Relaxed crystal structures

TiNbAs (Pnma), relaxed in r2SCAN:
{"group": "Pnma", "cell": {"a": 6.764, "b": 3.517, "c": 8.413}, "sites": [["Ti", "4c", 0.0476, 0.25, 0.1685], ["Nb", "4c", 0.139, 0.25, 0.5616], ["As", "4c", 0.2443, 0.25, 0.8579]]}

TiNbAs (Pnma), relaxed in r2SCAN:
{"group": "Pnma", "cell": {"a": 6.637, "b": 3.551, "c": 8.251}, "sites": [["Nb", "4c", 0.0456, 0.25, 0.1744], ["Ti", "4c", 0.1404, 0.25, 0.5644], ["As", "4c", 0.2529, 0.25, 0.8642]]}

Ti2WSi2 (P4/mbm), relaxed in r2SCAN:
{"group": "P4/mbm", "cell": {"a": 6.511, "c": 3.458}, "sites": [["Ti", "4g", 0.1724, 0.6724, 0], ["W", "2b", 0, 0, 0.5], ["Si", "4h", 0.3716, 0.8716, 0.5]]}

Ti2WSi2 (P4/mbm), relaxed in PBEsol:
{"group": "P4/mbm", "cell": {"a": 6.498, "c": 3.415}, "sites": [["Ti", "4g", 0.1723, 0.6723, 0], ["W", "2b", 0, 0, 0.5], ["Si", "4h", 0.3712, 0.8712, 0.5]]}

ZrTi2Ge (Cmcm), relaxed in r2SCAN:
{"group": "Cmcm", "cell": {"a": 3.854, "b": 19.498, "c": 3.843}, "sites": [["Zr", "4c", 0, 0.1963, 0.25], ["Ti", "4c", 0, 0.5566, 0.25], ["Ti", "4c", 0, 0.942, 0.25], ["Ge", "4c", 0, 0.3411, 0.25]]}

ZrTi2Ge (P42/n), relaxed in r2SCAN:
{"group": "P4_2/n", "origin": 2, "cell": {"a": 10.506, "c": 5.372}, "sites": [["Ti", "8g", 0.171, 0.6456, 0.707], ["Zr", "8g", 0.1005, 0.2802, 0.527], ["Ti", "8g", 0.0723, 0.5344, 0.2468], ["Ge", "8g", 0.0373, 0.2964, 0.0359]]}

ZrTiGe (P4/nmm), no spin, relaxed in r2SCAN:
{"group": "P4/nmm", "origin": 2, "cell": {"a": 3.828, "c": 7.423}, "sites": [["Ti", "2a", 0.75, 0.25, 0], ["Zr", "2c", 0.25, 0.25, 0.6435], ["Ge", "2c", 0.25, 0.25, 0.2592]]}

Ti4CrBi2 (I4/mcm), relaxed in r2SCAN:
{"group": "I4/mcm", "cell": {"a": 10.515, "c": 5.113}, "sites": [["Ti", "16k", 0.079, 0.1925, 0], ["Cr", "4a", 0, 0, 0.25], ["Bi", "8h", 0.1416, 0.6416, 0]]}

Ti4CrBi2 (I4/mcm), no spin, relaxed in r2SCAN:
{"group": "I4/mcm", "cell": {"a": 10.507, "c": 5.087}, "sites": [["Ti", "16k", 0.079, 0.192, 0], ["Cr", "4a", 0, 0, 0.25], ["Bi", "8h", 0.1416, 0.6416, 0]]}

Ti6PtSb (Pm-3), no spin, relaxed in r2SCAN:
{"group": "Pm-3", "cell": {"a": 5.108}, "sites": [["Ti", "6f", 0.2397, 0, 0.5], ["Pt", "1a", 0, 0, 0], ["Sb", "1b", 0.5, 0.5, 0.5]]}

Ti6AlSb (Pm-3), relaxed in r2SCAN:
{"group": "Pm-3", "cell": {"a": 5.204}, "sites": [["Ti", "6f", 0.245, 0, 0.5], ["Al", "1a", 0, 0, 0], ["Sb", "1b", 0.5, 0.5, 0.5]]}

Ti6AlSb (Pm-3), relaxed in PBEsol:
{"group": "Pm-3", "cell": {"a": 5.11}, "sites": [["Ti", "6f", 0.2445, 0, 0.5], ["Al", "1a", 0, 0, 0], ["Sb", "1b", 0.5, 0.5, 0.5]]}
